Crystal record: ScAuSTe (Pmm2)

This crystal was built from ScCuSTe (Pmm2; itself a randomly generated crystal) by replacing Cu by Au.

Structure relaxed by PBEsol in the program VASP. Also run on that structure: the hybrid r2SCANh (VASP). Relaxed separately: the machine-learned potential PET-OMAD-S.

Computing times, on virtual CPUs of a shared Intel Xeon server
Method | k-points | One run
PBEsol (VASP) | 8×7×7 | 58 s on 1 CPU
r2SCANh (VASP) | 4×4×4 | 2.7 min on 6 CPUs
PET-OMAD-S | n/a | under 1 s on 1 CPU
One run is the wall time to compute the 4-atom cell from scratch, at fixed geometry with those k-points, plus any analysis of its bands, orbitals and charges, which differs between methods.

Spin-orbit coupling is left out of the properties listed below, though the crystal holds Te. The formation energy's elemental references include the S8 molecule.

The crystal is orthorhombic (Pmm2). Its primitive cell in extended XYZ format, in Å:
4
Lattice="0 4.1134 0 0 0 4.6198 4.6656 0 0" pbc="T T T"
S 1.161 2.057 0
Sc 1.998 2.057 2.31
Au 2.599 0 0
Te 4.073 0 2.31

Property | Method and value
Band gap (eV) | PBEsol gives 0.09, r2SCANh gives 0.76
Formation energy (eV/atom) | PBEsol gives −0.908, PET-OMAD-S gives −0.909
Volume per atom (Å³) | PBEsol gives 22.17, PET-OMAD-S gives 22.01
Bulk modulus (GPa) | PBEsol gives 44, PET-OMAD-S gives 48
Shear modulus (GPa) | PBEsol gives 28, PET-OMAD-S gives 30
Debye temperature from elasticity (K) | PBEsol gives 228, PET-OMAD-S gives 234
Highest TO phonon at Γ (cm⁻¹) | PBEsol gives 349, PET-OMAD-S gives 344

The PBEsol gap is so narrow that the bands may be crossed or inverted. r2SCAN in the program VASP has no result, as it relaxes the crystal to another structure.

At 0 K, PBEsol finds no imaginary vibration at the zone centre.